Relaxed point defects in La3InSe6 (P21212)

Each is one defect in a periodic cell, named by the atoms that it adds and removes. Nearby atoms may have rearranged, and its site needn't be the most stable one. Unless it was free, the lattice is the bulk crystal's, which may come from another functional.

One Se vacancy (In12La36Se71, charge +2), relaxed in r2SCAN:
119
Lattice="0 0 12.7452 14.5899 0 0 0 17.7882 0" pbc="T T T"
In 7.309 8.918 0.271
La 0.534 3.747 1.039
La 11.623 6.298 1.037
La 3.845 6.893 1.022
Se 14.307 10.601 1.035
La 10.975 10.868 1.021
La 2.802 11.422 1.036
La 14.075 13.846 1.036
Se 4.552 0.305 1.087
Se 13.07 1.536 1.119
Se 9.838 3.843 1.09
Se 5.649 4.33 1.076
Se 8.77 6.962 1.084
Se 5.746 10.787 1.069
Se 8.971 13.443 1.077
Se 4.725 13.896 1.094
Se 1.522 16.166 1.126
Se 10.022 17.481 1.085
In 7.288 17.775 1.084
Se 13.008 4.664 3.076
Se 2.508 5.077 3.056
Se 11.93 8.563 3.1
Se 2.647 9.126 3.111
Se 8.822 10.46 3.118
Se 7.575 1.807 3.213
Se 1.554 1.887 3.207
La 10.893 1.927 3.221
La 4.505 2.518 3.207
La 7.799 4.939 3.229
Se 5.807 7.326 3.185
La 6.785 12.82 3.204
Se 12.039 12.76 3.15
Se 1.655 13.189 3.169
La 10.076 15.257 3.205
La 3.698 15.832 3.231
Se 13.051 15.875 3.161
Se 7.003 15.968 3.209
In 14.554 9.159 3.39
In 14.572 17.781 3.984
In 7.344 8.91 4.63
Se 4.56 0.301 5.333
Se 13.066 1.638 5.345
La 0.526 3.933 5.28
Se 9.891 3.872 5.326
Se 5.596 4.331 5.318
La 11.812 6.364 5.282
La 3.605 6.934 5.264
Se 8.854 6.951 5.327
Se 0.29 7.099 5.264
Se 5.752 10.809 5.314
La 10.958 10.885 5.264
La 2.803 11.433 5.293
Se 8.964 13.453 5.324
Se 4.726 13.905 5.336
La 14.07 13.91 5.294
Se 10.033 17.489 5.325
In 7.293 17.784 5.336
Se 14.278 10.787 5.412
Se 1.523 16.197 5.374
Se 1.525 1.934 7.426
Se 12.94 4.582 7.416
Se 2.555 5.025 7.399
Se 5.779 7.285 7.369
Se 11.859 8.591 7.404
In 0.011 8.797 7.408
Se 2.729 9.191 7.405
Se 8.798 10.473 7.354
Se 11.994 12.812 7.4
Se 1.696 13.243 7.418
Se 13.047 15.916 7.419
Se 7.59 1.821 7.459
La 10.907 1.942 7.475
La 4.507 2.512 7.456
La 7.813 4.947 7.456
La 6.775 12.823 7.453
La 10.068 15.28 7.456
La 3.692 15.832 7.481
Se 6.999 15.97 7.457
In 0.007 0.017 8.232
In 7.289 8.876 8.795
Se 14.278 10.783 9.407
La 0.524 3.933 9.541
La 11.805 6.367 9.534
La 3.598 6.926 9.512
La 10.961 10.877 9.5
La 2.808 11.427 9.527
La 14.066 13.904 9.524
Se 4.559 0.299 9.586
Se 13.071 1.625 9.636
Se 9.896 3.873 9.606
Se 5.596 4.332 9.581
Se 8.849 6.967 9.563
Se 0.288 7.097 9.552
Se 5.759 10.799 9.575
Se 8.965 13.447 9.569
Se 4.726 13.903 9.593
Se 1.517 16.199 9.638
Se 10.033 17.488 9.589
In 7.294 17.784 9.578
In 14.552 9.155 11.429
Se 1.549 1.875 11.634
Se 5.823 7.319 11.555
Se 8.833 10.478 11.614
Se 12.034 12.753 11.649
Se 7.576 1.807 11.699
La 10.898 1.918 11.721
La 4.506 2.517 11.705
La 7.807 4.935 11.683
Se 2.509 5.072 11.748
Se 11.927 8.557 11.716
Se 2.649 9.118 11.7
La 6.781 12.823 11.704
Se 1.655 13.184 11.659
La 10.069 15.254 11.704
La 3.697 15.826 11.731
Se 13.042 15.859 11.673
Se 7 15.964 11.703
Se 13.009 4.665 11.753
In 0.022 17.744 12.436

One La vacancy (In12La35Se72, charge -3), relaxed in r2SCAN:
119
Lattice="0 0 12.7452 14.5899 0 0 0 17.7882 0" pbc="T T T"
In 7.26 8.983 0.359
La 0.523 3.948 1.044
La 11.793 6.389 1.038
Se 0.254 7.035 1.037
La 3.557 7.082 1.016
Se 14.134 10.65 1.036
La 11.004 10.841 1.014
La 14.264 13.731 1.044
Se 4.562 0.324 1.091
Se 13.079 1.596 1.116
Se 9.863 3.886 1.087
Se 5.622 4.337 1.078
Se 8.813 7.004 1.062
Se 5.682 10.851 1.058
Se 8.98 13.466 1.079
Se 4.823 14.04 1.101
Se 1.527 16.222 1.14
Se 10.034 17.492 1.085
In 7.289 17.776 1.087
Se 2.581 5.013 3.146
Se 5.773 7.291 3.127
In 0.03 8.939 3.124
Se 8.825 10.497 3.136
Se 7.599 1.83 3.205
Se 1.527 1.931 3.185
La 10.905 1.954 3.221
La 4.508 2.524 3.207
Se 12.9 4.553 3.168
La 7.808 4.972 3.194
Se 11.846 8.564 3.185
Se 2.709 9.095 3.221
La 6.735 12.806 3.159
Se 12.03 12.766 3.168
Se 1.659 13.287 3.244
La 10.106 15.243 3.21
La 3.669 15.779 3.229
Se 13.071 15.846 3.151
Se 7.034 15.99 3.226
In 14.583 17.776 3.914
In 7.286 8.898 4.521
La 2.773 11.405 5.162
Se 4.562 0.306 5.342
Se 9.86 3.872 5.339
La 0.515 3.955 5.291
Se 5.627 4.319 5.327
La 11.795 6.371 5.29
La 3.567 6.976 5.267
Se 8.816 6.971 5.318
Se 0.243 7.053 5.293
Se 14.276 10.698 5.293
Se 5.761 10.809 5.32
La 10.997 10.856 5.269
Se 8.965 13.464 5.323
Se 4.738 13.907 5.347
La 14.119 13.867 5.291
Se 10.044 17.492 5.339
In 7.3 17.783 5.326
Se 13.082 1.596 5.358
Se 1.502 16.258 5.429
Se 1.528 1.954 7.426
Se 12.895 4.532 7.415
Se 2.575 5.014 7.406
La 7.799 4.959 7.448
Se 5.776 7.297 7.374
Se 11.841 8.584 7.409
In 0.01 8.885 7.409
Se 2.718 9.201 7.41
Se 8.814 10.484 7.375
La 6.778 12.812 7.448
Se 12.014 12.776 7.405
Se 1.706 13.197 7.423
Se 13.038 15.875 7.426
Se 7.596 1.81 7.458
La 10.917 1.947 7.472
La 4.508 2.522 7.459
La 10.084 15.251 7.457
La 3.672 15.799 7.487
Se 7.012 15.977 7.459
In 0.013 -0.001 8.146
In 7.286 8.895 8.8
La 0.514 3.951 9.541
La 11.798 6.367 9.527
La 3.585 6.973 9.532
Se 0.243 7.05 9.523
Se 14.274 10.695 9.528
La 10.992 10.854 9.52
La 14.119 13.861 9.549
Se 4.56 0.305 9.58
Se 13.087 1.586 9.616
Se 9.858 3.872 9.583
Se 5.625 4.324 9.576
Se 8.821 6.962 9.553
Se 5.761 10.818 9.56
Se 8.962 13.469 9.573
Se 4.744 13.909 9.59
Se 1.508 16.235 9.611
Se 10.044 17.492 9.579
In 7.299 17.784 9.591
La 2.771 11.406 9.668
Se 5.789 7.327 11.631
Se 11.846 8.559 11.631
Se 2.702 9.089 11.59
Se 8.831 10.484 11.601
Se 12.031 12.764 11.642
Se 1.66 13.28 11.606
Se 7.596 1.83 11.712
Se 1.526 1.929 11.68
La 10.907 1.956 11.714
La 4.507 2.522 11.709
Se 12.901 4.551 11.667
Se 2.58 5.01 11.661
La 7.795 4.984 11.706
In 0.025 8.929 11.691
La 6.745 12.799 11.748
La 10.103 15.242 11.704
La 3.672 15.772 11.749
Se 13.065 15.832 11.715
Se 7.031 15.99 11.693
In 0 17.773 12.422

One La vacancy (In12La35Se72, charge -2, atomic moments summing to 0.7 μB), loosely relaxed in r2SCAN:
119
Lattice="0 0 12.7452 14.5899 0 0 0 17.7882 0" pbc="T T T"
In 7.246 8.984 0.364
La 0.513 3.945 1.041
La 11.796 6.388 1.037
Se 0.253 7.035 1.037
La 3.54 7.074 1.016
Se 14.169 10.653 1.037
La 11.02 10.839 1.018
La 14.244 13.733 1.043
Se 4.561 0.308 1.087
Se 13.078 1.589 1.119
Se 9.857 3.891 1.086
Se 5.625 4.33 1.079
Se 8.809 7.01 1.066
Se 5.669 10.884 1.062
Se 8.984 13.461 1.083
Se 4.856 14.066 1.101
Se 1.537 16.217 1.128
Se 10.033 17.489 1.088
In 7.295 17.786 1.084
Se 2.574 5.007 3.141
Se 5.766 7.301 3.117
In 0.031 8.926 3.129
Se 8.825 10.478 3.131
Se 13.079 15.846 3.141
Se 7.59 1.82 3.211
Se 1.528 1.927 3.179
La 10.908 1.959 3.221
La 4.501 2.526 3.207
Se 12.894 4.548 3.163
La 7.807 4.977 3.194
Se 11.841 8.563 3.189
Se 2.714 9.101 3.209
La 6.753 12.792 3.178
Se 12.03 12.771 3.168
Se 1.676 13.269 3.207
La 10.118 15.244 3.208
La 3.655 15.808 3.248
Se 7.015 15.989 3.211
In 14.578 17.78 3.907
In 7.28 8.892 4.532
La 2.782 11.398 5.158
In 7.299 0 5.336
Se 4.564 0.306 5.344
Se 9.854 3.871 5.335
La 0.505 3.95 5.286
Se 5.628 4.32 5.324
La 11.797 6.366 5.29
La 3.56 6.975 5.263
Se 8.816 6.971 5.321
Se 0.236 7.052 5.297
Se 14.288 10.698 5.293
Se 5.766 10.812 5.333
La 11.005 10.854 5.27
Se 8.967 13.461 5.318
Se 4.74 13.915 5.343
La 14.121 13.86 5.279
Se 10.037 17.49 5.327
Se 13.076 1.587 5.363
Se 1.499 16.259 5.428
Se 1.531 1.951 7.421
Se 12.893 4.529 7.418
Se 2.566 5.011 7.406
Se 5.768 7.298 7.373
Se 11.844 8.59 7.409
In 0.015 8.883 7.41
Se 2.725 9.207 7.414
Se 8.818 10.487 7.376
Se 12.019 12.779 7.41
Se 1.709 13.186 7.419
La 10.087 15.254 7.449
Se 13.045 15.868 7.425
Se 7.595 1.816 7.458
La 10.912 1.952 7.472
La 4.507 2.528 7.463
La 7.803 4.966 7.451
La 6.782 12.816 7.455
La 3.672 15.803 7.485
Se 7.003 15.975 7.458
In 0.007 0.004 8.137
In 7.288 8.892 8.793
La 0.506 3.947 9.543
La 11.799 6.368 9.527
Se 0.236 7.048 9.522
La 3.573 6.969 9.539
Se 14.283 10.697 9.532
La 10.995 10.852 9.525
In 7.298 0.001 9.581
Se 4.562 0.303 9.584
Se 13.078 1.58 9.618
Se 9.857 3.87 9.59
Se 5.628 4.33 9.583
Se 8.821 6.964 9.561
Se 5.765 10.818 9.558
Se 8.969 13.472 9.575
Se 4.747 13.916 9.594
La 14.13 13.855 9.558
Se 1.507 16.234 9.607
Se 10.037 17.489 9.585
La 2.776 11.405 9.672
Se 5.778 7.334 11.641
Se 11.838 8.562 11.632
Se 2.708 9.097 11.599
Se 8.831 10.471 11.612
Se 12.033 12.769 11.639
Se 1.674 13.268 11.639
Se 7.589 1.821 11.704
Se 1.531 1.925 11.676
La 10.908 1.958 11.721
La 4.502 2.529 11.709
Se 12.894 4.546 11.666
Se 2.573 5.003 11.665
La 7.795 4.99 11.711
In 0.026 8.925 11.687
La 6.763 12.793 11.734
La 10.113 15.243 11.708
La 3.662 15.799 11.718
Se 13.073 15.828 11.716
Se 7.016 15.992 11.702
In 14.585 17.777 12.409

One In vacancy (In11La36Se72, charge -3), relaxed in r2SCAN:
119
Lattice="0 0 12.7452 14.5899 0 0 0 17.7882 0" pbc="T T T"
In 7.294 8.893 0.455
Se 13.119 1.581 1.036
La 11.842 6.311 1.044
La 3.635 6.962 1.038
La 10.952 10.826 1.038
Se 1.465 16.209 1.032
In 7.294 0 1.108
Se 4.565 0.316 1.072
La 0.615 3.85 1.115
Se 9.932 3.83 1.109
Se 5.651 4.359 1.077
Se 8.87 6.939 1.081
Se 0.305 7.075 1.057
Se 14.279 10.71 1.058
Se 5.717 10.847 1.079
La 2.742 11.473 1.053
Se 8.937 13.432 1.079
La 13.973 13.936 1.11
Se 4.657 13.954 1.106
Se 10.023 17.472 1.072
Se 5.834 7.325 3.134
Se 8.752 10.464 3.134
Se 7.613 1.813 3.208
Se 1.626 1.89 3.177
La 4.438 2.562 3.202
Se 12.971 4.504 3.183
La 7.861 4.907 3.207
Se 2.61 5.133 3.182
Se 11.848 8.545 3.17
In 0.001 8.893 3.182
Se 2.744 9.24 3.172
Se 11.979 12.655 3.18
La 6.726 12.881 3.205
Se 1.616 13.286 3.188
La 10.153 15.226 3.204
Se 12.965 15.898 3.168
La 3.492 15.978 3.249
Se 6.98 15.973 3.206
La 11.094 1.812 3.252
In 7.295 8.893 4.676
Se 4.574 0.328 5.349
La 0.583 3.816 5.257
Se 9.922 3.85 5.315
Se 5.658 4.362 5.329
La 11.851 6.324 5.303
Se 8.869 6.946 5.323
La 3.637 6.966 5.289
Se 0.309 7.076 5.302
Se 14.281 10.714 5.302
Se 5.722 10.841 5.319
La 10.952 10.824 5.287
La 2.741 11.46 5.302
Se 8.931 13.425 5.33
Se 4.663 13.94 5.313
La 14.003 13.974 5.255
Se 10.018 17.46 5.346
In 7.296 17.786 5.309
Se 13.158 1.496 5.43
Se 1.431 16.293 5.428
In 0 0.002 7.323
Se 12.974 4.593 7.449
La 7.858 4.944 7.45
Se 2.607 5.05 7.419
Se 5.831 7.33 7.395
Se 11.846 8.58 7.423
In 14.588 8.894 7.418
Se 2.742 9.208 7.422
Se 8.758 10.458 7.393
Se 11.979 12.74 7.424
La 6.729 12.842 7.448
Se 1.616 13.194 7.441
Se 7.611 1.816 7.455
La 11.036 1.945 7.459
Se 1.636 1.984 7.474
La 4.569 2.54 7.454
La 10.02 15.25 7.45
La 3.549 15.844 7.465
Se 12.955 15.806 7.471
Se 6.975 15.969 7.454
In 7.296 8.894 8.947
Se 13.16 1.497 9.536
La 3.637 6.937 9.534
La 10.951 10.85 9.535
Se 1.426 16.29 9.543
In 7.295 -0.001 9.58
Se 4.569 0.311 9.578
La 0.524 3.898 9.561
Se 9.912 3.884 9.584
Se 5.667 4.359 9.587
La 11.839 6.363 9.557
Se 8.863 6.951 9.581
Se 0.318 7.085 9.554
Se 14.27 10.703 9.557
Se 5.727 10.836 9.578
La 2.751 11.425 9.554
Se 8.924 13.429 9.582
Se 4.68 13.904 9.584
La 14.069 13.887 9.556
Se 10.023 17.476 9.576
Se 5.832 7.33 11.637
Se 8.754 10.455 11.635
Se 7.61 1.816 11.707
Se 1.601 1.933 11.665
La 11.024 1.94 11.666
La 4.551 2.522 11.709
Se 12.972 4.567 11.668
La 7.859 4.935 11.715
Se 2.612 5.033 11.675
Se 11.848 8.581 11.685
In 0 8.892 11.68
Se 2.742 9.209 11.681
Se 11.978 12.755 11.675
La 6.732 12.851 11.715
Se 1.618 13.217 11.667
La 10.038 15.265 11.708
La 3.564 15.846 11.668
Se 12.992 15.855 11.656
Se 6.981 15.971 11.705
In 14.587 0.003 12.277

One In vacancy (In11La36Se72, charge -2, atomic moments summing to 0.6 μB), relaxed in r2SCAN:
119
Lattice="0 0 12.7452 14.5899 0 0 0 17.7882 0" pbc="T T T"
In 7.294 8.892 0.426
La 3.634 6.951 1.037
La 10.958 10.838 1.039
In 7.294 0.001 1.096
Se 4.562 0.308 1.076
Se 13.12 1.549 1.055
Se 9.926 3.842 1.105
La 0.585 3.865 1.09
Se 5.643 4.353 1.082
La 11.834 6.329 1.052
Se 8.862 6.946 1.081
Se 0.303 7.074 1.06
Se 14.283 10.713 1.062
Se 5.728 10.841 1.077
La 2.756 11.456 1.055
Se 8.943 13.439 1.086
Se 4.664 13.946 1.104
La 14.013 13.92 1.084
Se 1.464 16.237 1.051
Se 10.026 17.479 1.078
Se 5.821 7.317 3.135
Se 8.768 10.474 3.137
Se 7.611 1.807 3.208
La 11.062 1.847 3.244
Se 1.617 1.911 3.179
La 4.476 2.538 3.202
Se 12.963 4.513 3.187
La 7.856 4.918 3.205
Se 2.578 5.074 3.182
Se 11.851 8.57 3.173
In 0.001 8.893 3.184
Se 2.741 9.219 3.173
Se 12.017 12.731 3.181
La 6.727 12.868 3.205
Se 1.624 13.274 3.189
La 10.099 15.254 3.206
La 3.521 15.946 3.244
Se 12.97 15.865 3.186
Se 6.975 15.98 3.207
In 7.295 8.893 4.66
In 7.295 -0.001 5.323
Se 4.568 0.318 5.344
La 0.556 3.832 5.274
Se 9.916 3.858 5.319
Se 5.65 4.354 5.325
La 11.836 6.343 5.3
La 3.63 6.956 5.294
Se 8.859 6.95 5.322
Se 0.304 7.075 5.302
Se 14.285 10.712 5.304
Se 5.732 10.837 5.32
La 10.958 10.838 5.293
La 2.757 11.442 5.3
Se 8.938 13.434 5.326
Se 4.669 13.931 5.319
La 14.036 13.947 5.287
Se 10.022 17.47 5.341
Se 13.147 1.467 5.404
Se 1.437 16.311 5.406
In 0 -0.001 7.322
Se 12.961 4.58 7.436
Se 2.597 5.041 7.42
Se 5.822 7.322 7.39
Se 11.849 8.585 7.424
In 0 8.894 7.426
Se 2.741 9.204 7.424
Se 8.771 10.468 7.389
Se 11.989 12.746 7.427
Se 1.63 13.198 7.436
Se 7.609 1.819 7.457
La 11.027 1.949 7.466
Se 1.624 1.983 7.47
La 4.563 2.534 7.453
La 7.852 4.946 7.452
La 6.736 12.841 7.451
La 10.026 15.256 7.453
La 3.558 15.838 7.47
Se 12.966 15.804 7.469
Se 6.979 15.968 7.457
In 7.295 8.894 8.92
Se 13.157 1.495 9.545
La 3.632 6.932 9.534
La 10.955 10.854 9.539
Se 1.431 16.293 9.547
In 7.294 0 9.581
Se 4.567 0.309 9.579
La 0.514 3.899 9.56
Se 9.905 3.887 9.587
Se 5.658 4.354 9.584
La 11.83 6.365 9.555
Se 8.854 6.957 9.581
Se 0.308 7.081 9.555
Se 14.279 10.705 9.559
Se 5.735 10.831 9.577
La 2.76 11.422 9.556
Se 8.932 13.436 9.582
Se 4.686 13.901 9.586
La 14.078 13.888 9.56
Se 10.022 17.479 9.577
Se 5.82 7.32 11.636
Se 8.77 10.468 11.642
Se 7.609 1.82 11.704
Se 1.594 1.94 11.663
La 11.019 1.945 11.67
La 4.548 2.52 11.708
Se 12.96 4.566 11.676
La 7.85 4.939 11.714
Se 2.604 5.028 11.674
Se 11.85 8.586 11.685
In -0.001 8.893 11.682
Se 2.739 9.204 11.683
La 6.739 12.848 11.712
Se 11.989 12.759 11.677
Se 1.632 13.222 11.677
La 10.041 15.267 11.708
La 3.57 15.843 11.671
Se 12.997 15.847 11.662
Se 6.982 15.969 11.704
In 14.588 0.002 12.237

One interstitial Se atom (In12La36Se73, charge -2), loosely relaxed in r2SCAN:
121
Lattice="0 0 12.7452 14.5899 0 0 0 17.7882 0" pbc="T T T"
In 7.24 8.858 0.316
La 0.32 3.806 1.004
La 3.625 6.418 1.017
La 11.829 6.378 1.033
Se 0.314 7.025 1.031
Se 14.294 10.691 1.042
La 10.959 10.826 1.023
La 2.78 11.369 1.04
La 14.079 13.85 1.045
Se 4.613 0.209 1.085
Se 12.998 1.488 1.095
Se 3.085 3.501 1.082
Se 9.933 3.882 1.088
Se 6.024 4.305 1.083
Se 8.895 7.026 1.074
Se 5.767 10.828 1.075
Se 8.961 13.445 1.083
Se 4.708 13.894 1.096
Se 1.512 16.198 1.108
Se 10.013 17.456 1.087
In 7.301 17.753 1.083
Se 5.789 7.305 3.089
Se 8.8 10.496 3.136
Se 12.007 12.77 3.141
Se 7.636 1.78 3.228
La 10.893 1.954 3.233
La 4.571 2.533 3.232
Se 12.882 4.565 3.199
La 7.883 4.997 3.224
Se 11.869 8.61 3.151
In 0.026 8.869 3.169
Se 2.732 9.216 3.17
La 6.767 12.83 3.208
Se 1.662 13.24 3.153
La 10.083 15.252 3.214
La 3.681 15.856 3.222
Se 7.014 15.943 3.224
Se 13.05 15.874 3.197
Se 1.464 1.858 3.257
Se 2.52 5.173 3.58
In 14.548 -0.001 4.089
In 7.272 8.885 4.536
La 0.518 3.946 5.317
Se 9.866 3.888 5.345
La 11.807 6.396 5.292
Se 8.867 7.027 5.336
La 3.633 7.084 5.322
Se 0.223 7.16 5.347
Se 5.744 10.817 5.314
Se 14.267 10.759 5.286
La 10.97 10.857 5.267
La 2.766 11.44 5.269
Se 8.967 13.45 5.331
Se 4.715 13.916 5.341
La 14.064 13.861 5.295
Se 10.034 17.454 5.338
In 7.299 17.777 5.339
Se 4.57 0.287 5.359
Se 13.002 1.618 5.419
Se 5.703 4.353 5.355
Se 1.525 16.153 5.392
Se 1.542 1.903 7.402
Se 12.886 4.597 7.411
Se 2.586 5.058 7.393
Se 5.852 7.353 7.354
Se 11.79 8.648 7.411
In 14.522 8.969 7.414
Se 2.708 9.274 7.411
Se 8.794 10.529 7.374
Se 12.005 12.783 7.412
Se 1.663 13.226 7.429
Se 13.067 15.881 7.433
Se 7.592 1.791 7.457
La 10.847 1.94 7.464
La 4.513 2.582 7.455
La 7.837 4.976 7.451
La 6.762 12.833 7.454
La 10.088 15.256 7.459
La 3.685 15.847 7.482
Se 7.015 15.95 7.459
In 0.002 0.02 8.264
In 7.323 8.925 8.821
La 0.508 3.963 9.471
Se 5.708 4.346 9.538
La 11.804 6.404 9.519
Se 0.235 7.149 9.479
La 3.632 7.053 9.459
Se 14.266 10.751 9.544
La 10.959 10.86 9.532
La 14.062 13.856 9.545
Se 4.568 0.278 9.555
Se 13.003 1.619 9.569
Se 9.87 3.886 9.567
Se 8.867 7.014 9.568
Se 5.744 10.816 9.576
La 2.763 11.423 9.564
Se 8.963 13.447 9.576
Se 4.714 13.909 9.59
Se 1.514 16.167 9.626
Se 10.032 17.455 9.579
In 7.297 17.775 9.575
Se 2.55 5.103 11.239
Se 1.457 1.849 11.428
Se 12.867 4.573 11.607
Se 5.777 7.256 11.637
Se 8.785 10.468 11.628
Se 7.631 1.779 11.681
La 10.88 1.948 11.708
La 4.552 2.53 11.672
La 7.886 4.984 11.686
Se 11.869 8.611 11.664
In 0.029 8.869 11.66
Se 2.74 9.195 11.656
La 6.773 12.821 11.708
Se 12.002 12.765 11.674
Se 1.663 13.225 11.681
La 10.072 15.247 11.706
La 3.696 15.841 11.735
Se 7.013 15.935 11.689
Se 13.041 15.857 11.674
In 0.024 17.777 12.396

One interstitial Se atom (In12La36Se73, charge -1, atomic moments summing to 0.7 μB), loosely relaxed in r2SCAN:
121
Lattice="0 0 12.7452 14.5899 0 0 0 17.7882 0" pbc="T T T"
In 7.259 8.881 0.296
La 3.589 6.662 0.943
La 11.799 6.394 1.041
Se 0.292 7.025 1.01
Se 14.3 10.692 1.036
La 10.964 10.833 1.02
La 2.785 11.382 1.033
La 14.081 13.85 1.045
Se 4.591 0.255 1.084
Se 12.982 1.453 1.11
La 0.213 3.815 1.061
Se 9.928 3.882 1.09
Se 6.011 4.311 1.08
Se 8.882 7.029 1.069
Se 5.764 10.826 1.073
Se 8.964 13.447 1.081
Se 4.713 13.901 1.1
Se 1.513 16.193 1.113
Se 10.004 17.454 1.092
In 7.295 17.751 1.079
Se 3.007 3.778 1.195
Se 5.779 7.286 3.076
In 0.024 8.866 3.147
Se 2.741 9.185 3.142
Se 8.802 10.495 3.128
Se 12.016 12.762 3.146
Se 7.639 1.779 3.23
La 10.885 1.943 3.239
La 4.607 2.478 3.216
Se 12.838 4.549 3.223
La 7.887 4.987 3.215
Se 11.87 8.603 3.159
La 6.772 12.832 3.208
Se 1.668 13.226 3.156
La 10.086 15.25 3.215
La 3.675 15.842 3.229
Se 13.059 15.86 3.204
Se 7.001 15.955 3.222
Se 1.478 1.87 3.261
Se 2.401 5.182 3.469
In 14.571 17.77 4.064
In 7.267 8.881 4.512
La 0.479 3.905 5.344
Se 5.664 4.344 5.323
La 11.797 6.391 5.301
La 3.658 7.032 5.307
Se 8.862 7.021 5.319
Se 0.267 7.11 5.305
Se 14.29 10.723 5.277
Se 5.75 10.814 5.308
La 10.97 10.853 5.26
La 2.778 11.425 5.266
Se 8.965 13.454 5.331
La 14.073 13.844 5.299
Se 4.715 13.915 5.347
Se 10.029 17.457 5.343
In 7.297 17.771 5.349
Se 4.564 0.287 5.358
Se 13.016 1.579 5.421
Se 9.862 3.876 5.361
Se 1.526 16.146 5.403
Se 5.858 7.35 7.326
Se 1.539 1.899 7.434
Se 12.892 4.58 7.421
Se 2.588 5.037 7.369
La 7.833 4.968 7.44
Se 11.825 8.636 7.401
In 14.562 8.935 7.4
Se 2.732 9.245 7.395
Se 8.805 10.522 7.37
Se 12.012 12.775 7.406
Se 1.677 13.217 7.426
Se 13.063 15.863 7.436
Se 7.592 1.795 7.455
La 10.869 1.94 7.485
La 4.513 2.562 7.462
La 6.766 12.83 7.452
La 10.082 15.256 7.461
La 3.689 15.849 7.497
Se 7 15.956 7.471
In 14.578 0.005 8.243
In 7.329 8.924 8.815
La 3.664 7.037 9.429
La 0.515 3.959 9.501
Se 5.714 4.338 9.54
La 11.806 6.397 9.519
Se 8.867 7.003 9.548
Se 0.254 7.128 9.486
Se 14.286 10.729 9.535
La 10.967 10.861 9.523
La 14.075 13.847 9.545
In 7.292 0 9.581
Se 4.563 0.312 9.596
Se 13.042 1.602 9.615
Se 9.872 3.882 9.57
Se 5.744 10.81 9.566
La 2.769 11.419 9.552
Se 8.962 13.454 9.579
Se 4.715 13.907 9.593
Se 1.511 16.184 9.643
Se 10.033 17.46 9.583
Se 2.606 5.088 11.232
Se 1.497 1.926 11.593
Se 12.851 4.569 11.618
Se 5.799 7.28 11.607
In 0.014 8.88 11.648
Se 8.793 10.481 11.616
Se 7.619 1.79 11.689
La 10.871 1.938 11.717
La 4.555 2.575 11.724
La 7.894 4.982 11.683
Se 11.859 8.608 11.656
Se 2.74 9.175 11.653
La 6.771 12.825 11.707
Se 12.01 12.764 11.665
Se 1.67 13.22 11.676
La 10.077 15.25 11.71
La 3.693 15.835 11.738
Se 7.001 15.946 11.693
Se 13.051 15.851 11.673
In 0.034 17.775 12.379

One interstitial La atom (In12La37Se72, charge +3), relaxed in r2SCAN:
121
Lattice="0 0 12.7452 14.5899 0 0 0 17.7882 0" pbc="T T T"
In 7.298 8.885 0.244
La 3.606 6.95 1.046
La 0.829 0.249 1.122
Se 4.207 0.342 1.102
Se 12.981 1.727 1.079
Se 9.815 3.913 1.098
La 0.406 4.12 1.074
Se 5.587 4.311 1.092
La 11.744 6.437 1.06
Se 8.801 6.997 1.098
Se 0.267 7.121 1.069
Se 14.335 10.693 1.073
Se 5.804 10.773 1.103
La 10.997 10.864 1.051
La 2.858 11.393 1.063
Se 9.04 13.485 1.097
La 14.143 13.697 1.078
Se 4.9 13.851 1.103
Se 1.867 15.526 1.082
Se 10.122 17.505 1.092
In 7.441 17.783 1.099
Se 5.757 7.292 3.133
Se 8.864 10.487 3.144
Se 13.226 15.939 3.062
Se 7.536 1.806 3.184
La 10.877 2.041 3.201
La 4.49 2.525 3.226
Se 12.872 4.638 3.21
Se 2.538 4.996 3.172
La 7.773 4.987 3.215
Se 11.866 8.633 3.191
In 0.008 8.917 3.216
Se 2.741 9.182 3.187
La 6.87 12.779 3.222
Se 12.062 12.823 3.199
La 10.156 15.286 3.211
La 3.885 15.728 3.236
Se 7.042 15.99 3.181
Se 1.725 13.128 3.287
Se 1.428 1.946 3.373
In 14.394 0.031 4.317
In 7.297 8.894 4.495
In 7.305 0.006 5.323
Se 4.566 0.278 5.343
Se 9.81 3.894 5.339
Se 5.607 4.313 5.336
La 11.746 6.426 5.322
La 3.614 6.95 5.283
Se 8.798 6.993 5.339
Se 0.274 7.114 5.324
Se 14.305 10.72 5.341
Se 5.801 10.796 5.344
La 11.002 10.86 5.305
La 2.837 11.374 5.347
Se 9.016 13.495 5.33
La 14.108 13.798 5.324
Se 10.052 17.502 5.318
La 0.472 4.082 5.352
Se 4.81 13.885 5.376
Se 1.545 16.192 5.411
Se 12.996 1.755 5.487
Se 2.567 5.032 7.435
Se 5.755 7.295 7.388
Se 11.844 8.622 7.441
In 14.577 8.917 7.444
Se 2.735 9.159 7.437
Se 8.853 10.495 7.392
Se 12.04 12.808 7.441
Se 13.08 15.858 7.446
Se 7.56 1.812 7.469
Se 1.541 2.046 7.452
La 10.705 1.954 7.464
La 4.524 2.532 7.464
Se 12.859 4.614 7.454
La 7.781 4.997 7.47
La 6.852 12.788 7.475
Se 1.727 13.252 7.451
La 10.085 15.281 7.468
La 3.886 15.798 7.477
Se 7.051 15.983 7.471
In 0.362 17.591 7.501
In 7.299 8.895 8.747
Se 13.02 1.727 9.415
La 0.483 4.072 9.546
La 3.612 6.948 9.549
Se 14.305 10.714 9.549
La 10.999 10.862 9.541
La 2.837 11.374 9.533
Se 1.534 16.196 9.54
In 7.306 0.008 9.616
Se 4.565 0.281 9.593
Se 9.811 3.895 9.604
Se 5.607 4.31 9.597
La 11.748 6.429 9.56
Se 8.799 6.995 9.597
Se 0.277 7.111 9.558
Se 5.801 10.795 9.598
Se 9.009 13.491 9.606
La 14.1 13.793 9.572
Se 4.811 13.886 9.576
Se 10.053 17.505 9.618
In 14.383 0.041 10.678
Se 1.426 1.941 11.584
Se 5.754 7.285 11.636
Se 8.862 10.485 11.642
Se 1.723 13.127 11.607
La 10.878 2.044 11.722
La 4.492 2.52 11.709
Se 12.874 4.63 11.676
Se 2.543 4.989 11.702
La 7.776 4.988 11.726
Se 11.866 8.637 11.686
In 0.008 8.911 11.671
Se 2.74 9.179 11.686
La 6.866 12.772 11.733
Se 12.057 12.818 11.691
La 10.142 15.281 11.719
La 3.894 15.738 11.709
Se 7.535 1.803 11.755
Se 13.201 15.902 11.839
Se 7.04 15.989 11.759
